Relaxed point defects in PrSeF (P4/nmm)

Each is one defect in a periodic cell, named by the atoms that it adds and removes. Nearby atoms may have rearranged, and its site needn't be the most stable one. Unless it was free, the lattice is the bulk crystal's, which may come from another functional.

One F vacancy (F15Pr16Se16, charge +1), loosely relaxed in r2SCAN+rVV10:
47
Lattice="0 8.1407 -7.1431 8.1407 0 -7.1431 -8.1407 0 -7.1431" pbc="T T T"
Se -1.066 7.125 -18.888
Se 1.012 5.133 -16.82
Pr -5.096 6.982 -15.884
Pr 3.046 7.148 -15.856
Pr -1.01 3.057 -15.822
Pr -1.019 7.12 -15.82
F 0.996 3.072 -14.286
F -1.017 5.088 -14.282
F 3.052 5.133 -14.31
F -3.034 7.098 -14.29
F 1.023 7.128 -14.281
F 5.078 7.132 -14.287
Pr -3.06 5.091 -12.753
Pr 5.08 5.086 -12.758
Pr 0.888 1.019 -12.693
Pr 1.023 5.078 -12.749
Se 3.055 2.95 -11.938
Se -5.088 7.227 -11.936
Se -5.086 3.066 -11.768
Se -1.064 3.052 -11.755
Se -0.974 7.128 -11.755
Se 3.055 7.111 -11.768
Se 0.996 1.015 -9.661
Se 5.105 1.014 -9.665
Se 1.012 5.048 -9.684
Se 5.092 5.045 -9.678
Se -3.048 5.135 -9.688
Se -3.156 1.017 -9.499
Pr 3.051 3.028 -8.715
Pr -1.014 3.055 -8.674
Pr -5.089 3.196 -8.743
Pr -1.015 7.121 -8.671
F 3.054 1.018 -7.153
F -3.029 3.084 -7.151
F 3.05 5.043 -7.168
F -0.975 1.019 -7.119
F 7.078 1.017 -7.123
F 1.025 3.046 -7.143
F 5.082 3.047 -7.148
F -1.017 5.088 -7.139
F 0.991 7.099 -7.139
Pr -2.934 1.028 -5.557
Pr 1.056 1.02 -5.578
Pr 5.051 1.024 -5.579
Pr 1.024 5.086 -5.611
Se -0.977 3.049 -4.606
Se 1.114 1.017 -2.355

One F vacancy (F15Pr16Se16, charge -1), relaxed in r2SCAN+rVV10:
47
Lattice="0 8.1407 -7.1431 8.1407 0 -7.1431 -8.1407 0 -7.1431" pbc="T T T"
Se -1.024 7.118 -18.92
Se 1.015 5.1 -16.802
Pr 3.055 7.118 -15.854
Pr -1.019 3.06 -15.846
Pr -5.095 7.12 -15.773
Pr -1.016 7.117 -15.848
F 0.981 3.089 -14.287
F -1.017 5.089 -14.288
F 3.055 5.118 -14.28
F -3.019 7.086 -14.287
F 1.021 7.127 -14.287
F 5.083 7.127 -14.287
Pr 1.012 1.013 -12.802
Pr -3.047 5.087 -12.728
Pr 1.01 5.091 -12.728
Pr 5.094 5.093 -12.722
Se -5.085 3.038 -11.753
Se 3.044 3.032 -11.843
Se -1.029 3.055 -11.774
Se -5.083 7.143 -11.84
Se -1.005 7.124 -11.774
Se 3.049 7.138 -11.754
Se 1.033 1.013 -9.679
Se 5.074 1.02 -9.678
Se -3.048 5.095 -9.656
Se 1.012 5.086 -9.655
Se 5.089 5.075 -9.657
Se -3.075 1.013 -9.594
Pr -1.013 3.061 -8.711
Pr 3.051 3.059 -8.711
Pr -1.023 7.115 -8.709
Pr -5.082 3.057 -8.63
F -0.989 1.02 -7.155
F 7.093 1.014 -7.155
F 3.053 1.018 -7.146
F 5.084 3.05 -7.143
F -3.017 3.092 -7.145
F 1.019 3.051 -7.144
F -1.018 5.087 -7.145
F 3.048 5.06 -7.136
F 0.979 7.086 -7.144
Pr -3.05 1.025 -5.658
Pr 1.012 1.021 -5.581
Pr 5.092 1.016 -5.58
Pr 1.008 5.083 -5.578
Se -1.018 3.055 -4.634
Se 1.036 1.025 -2.448

One F vacancy (F15Pr16Se16, atomic moments summing to 0.4 μB), relaxed in r2SCAN+rVV10:
47
Lattice="0 8.1407 -7.1431 8.1407 0 -7.1431 -8.1407 0 -7.1431" pbc="T T T"
Se -1.036 7.122 -18.909
Se 1.02 5.107 -16.808
Pr 3.052 7.134 -15.854
Pr -1.02 3.057 -15.837
Pr -5.092 7.076 -15.815
Pr -1.017 7.119 -15.838
F 0.988 3.082 -14.287
F -1.018 5.088 -14.289
F 3.053 5.121 -14.292
F -3.025 7.094 -14.288
F 1.022 7.128 -14.288
F 5.081 7.129 -14.287
Pr 0.969 1.014 -12.76
Pr -3.049 5.087 -12.738
Pr 1.011 5.091 -12.738
Pr 5.09 5.093 -12.74
Se 3.049 3.011 -11.864
Se -5.088 7.166 -11.863
Se -5.087 3.053 -11.759
Se -1.038 3.051 -11.767
Se -0.998 7.127 -11.767
Se 3.05 7.123 -11.761
Se 1.017 1.017 -9.673
Se 5.086 1.02 -9.672
Se -3.053 5.106 -9.666
Se 1.016 5.073 -9.666
Se 5.084 5.067 -9.666
Se -3.097 1.016 -9.569
Pr 3.053 3.043 -8.711
Pr -5.084 3.1 -8.672
Pr -1.014 3.056 -8.694
Pr -1.023 7.121 -8.693
F -0.986 1.02 -7.143
F 3.052 1.018 -7.145
F 7.089 1.017 -7.142
F 1.021 3.048 -7.144
F 5.082 3.049 -7.143
F -3.024 3.083 -7.144
F -1.018 5.088 -7.146
F 3.05 5.055 -7.148
F 0.987 7.093 -7.144
Pr -3.006 1.021 -5.616
Pr 1.026 1.018 -5.579
Pr 5.077 1.018 -5.578
Pr 1.012 5.084 -5.596
Se -1.003 3.054 -4.623
Se 1.061 1.02 -2.424
